Relaxed structures: P-3m1 PtS2(0001) on P-3m1 MgI2(0001)

4 cells of PtS2(0001) on 3 of MgI2(0001), with [2-1-10] along [1-100]; the film is strained by +1.2% and +1.2% in the plane and −1.8% along its normal. The learned potential PET-MAD placed the film on the substrate, for up to three pairs of terminations. DFT then relaxed up to 6 Å on each side of the interface, with the rest of the substrate held and the rest of the film rigid, and the same atoms of each slab alone.

The interface (18 I, 9 Mg, 20 Pt and 40 S atoms), relaxed in r2SCAN+rVV10:
87
Lattice="0 7.1972 0 -6.233 -3.5986 0 0 0 56" pbc="T T F"
I -2.08 1.196 6.553
I -4.158 4.794 6.553
I -0.003 4.794 6.553
Mg -4.16 -0.006 8.207
Mg -2.083 3.593 8.207
Mg -0.005 7.192 8.207
I -4.16 2.395 9.868
I -0.005 2.395 9.868
I -2.083 5.993 9.868
I -4.155 -2.399 13.388
I -2.078 1.2 13.388
I 0 4.798 13.388
Mg -4.155 0 15.054
Mg 0 0 15.054
Mg -2.078 3.599 15.054
I -2.078 -1.2 16.72
I -4.155 2.399 16.72
I 0 2.399 16.72
I -4.163 -2.4 20.214
I -6.229 1.196 20.217
I -2.077 1.184 20.215
Mg -4.156 -0.009 21.888
Mg -2.078 3.591 21.862
Mg -0.001 7.192 21.888
I -4.137 2.404 23.54
I -2.08 5.97 23.546
I -0.018 2.401 23.55
S -5.042 -1.776 27.05
S -1.936 3.626 27.042
S -1.935 0.037 27.052
S -5.06 1.82 27.054
Pt -6.09 0.025 28.261
Pt -2.975 1.828 28.261
Pt -6.09 3.626 28.262
Pt -2.972 5.426 28.26
S -4.013 0.027 29.455
S -0.898 1.826 29.453
S -4.012 3.629 29.454
S -0.894 5.423 29.454
S -5.052 -1.77 32.047
S -1.936 0.03 32.047
S -5.052 1.829 32.047
S -1.936 3.628 32.047
Pt -6.092 0.032 33.248
Pt -2.976 1.831 33.248
Pt -6.092 3.63 33.248
Pt -2.976 5.43 33.248
S -4.015 0.032 34.448
S -0.898 1.831 34.448
S -4.015 3.63 34.448
S -0.898 5.429 34.448
S -5.052 -1.77 37.046
S -1.936 0.03 37.046
S -5.052 1.829 37.046
S -1.936 3.628 37.046
Pt -6.092 0.032 38.248
Pt -2.976 1.831 38.248
Pt -6.092 3.63 38.248
Pt -2.976 5.43 38.248
S -4.015 0.032 39.447
S -0.898 1.831 39.447
S -4.015 3.63 39.447
S -0.898 5.429 39.447
S -5.052 -1.77 42.045
S -1.936 0.03 42.045
S -5.052 1.829 42.045
S -1.936 3.628 42.045
Pt -6.092 0.032 43.247
Pt -2.976 1.831 43.247
Pt -6.092 3.63 43.247
Pt -2.976 5.43 43.247
S -4.015 0.032 44.446
S -0.898 1.831 44.446
S -4.015 3.63 44.446
S -0.898 5.429 44.446
S -5.053 -1.773 47.049
S -1.936 0.026 47.049
S -5.053 1.825 47.049
S -1.936 3.625 47.049
Pt -6.092 0.024 48.239
Pt -2.976 1.824 48.239
Pt -6.092 3.623 48.239
Pt -2.976 5.422 48.239
S -4.015 0.025 49.451
S -0.899 1.825 49.451
S -4.015 3.624 49.451
S -0.899 5.423 49.451

The strained slab of P-3m1 PtS2(0001) alone (20 Pt and 40 S atoms), relaxed in r2SCAN+rVV10:
60
Lattice="0 7.1972 0 -6.233 -3.5986 0 0 0 35.84" pbc="T T F"
S -5.053 -1.774 6.717
S -1.936 0.026 6.716
S -5.053 1.825 6.717
S -1.937 3.625 6.716
Pt -6.092 0.025 7.928
Pt -2.976 1.825 7.929
Pt -6.092 3.624 7.929
Pt -2.976 5.423 7.928
S -4.014 0.025 9.12
S -0.898 1.825 9.12
S -4.014 3.624 9.12
S -0.898 5.423 9.12
S -5.052 -1.767 11.72
S -1.935 0.032 11.72
S -5.052 1.831 11.72
S -1.935 3.631 11.72
Pt -6.092 0.034 12.921
Pt -2.975 1.833 12.921
Pt -6.092 3.633 12.921
Pt -2.975 5.432 12.921
S -4.014 0.034 14.121
S -0.898 1.833 14.121
S -4.014 3.633 14.121
S -0.898 5.432 14.121
S -5.052 -1.767 16.719
S -1.935 0.032 16.719
S -5.052 1.831 16.719
S -1.935 3.631 16.719
Pt -6.092 0.034 17.92
Pt -2.975 1.833 17.92
Pt -6.092 3.633 17.92
Pt -2.975 5.432 17.92
S -4.014 0.034 19.12
S -0.898 1.833 19.12
S -4.014 3.633 19.12
S -0.898 5.432 19.12
S -5.052 -1.767 21.718
S -1.935 0.032 21.718
S -5.052 1.831 21.718
S -1.935 3.631 21.718
Pt -6.092 0.034 22.92
Pt -2.975 1.833 22.92
Pt -6.092 3.633 22.92
Pt -2.975 5.432 22.92
S -4.014 0.034 24.119
S -0.898 1.833 24.119
S -4.014 3.633 24.119
S -0.898 5.432 24.119
S -5.052 -1.771 26.722
S -1.936 0.028 26.722
S -5.052 1.828 26.722
S -1.936 3.627 26.722
Pt -6.092 0.027 27.912
Pt -2.975 1.826 27.912
Pt -6.092 3.625 27.912
Pt -2.975 5.425 27.912
S -4.015 0.028 29.123
S -0.898 1.827 29.123
S -4.015 3.626 29.123
S -0.898 5.426 29.123
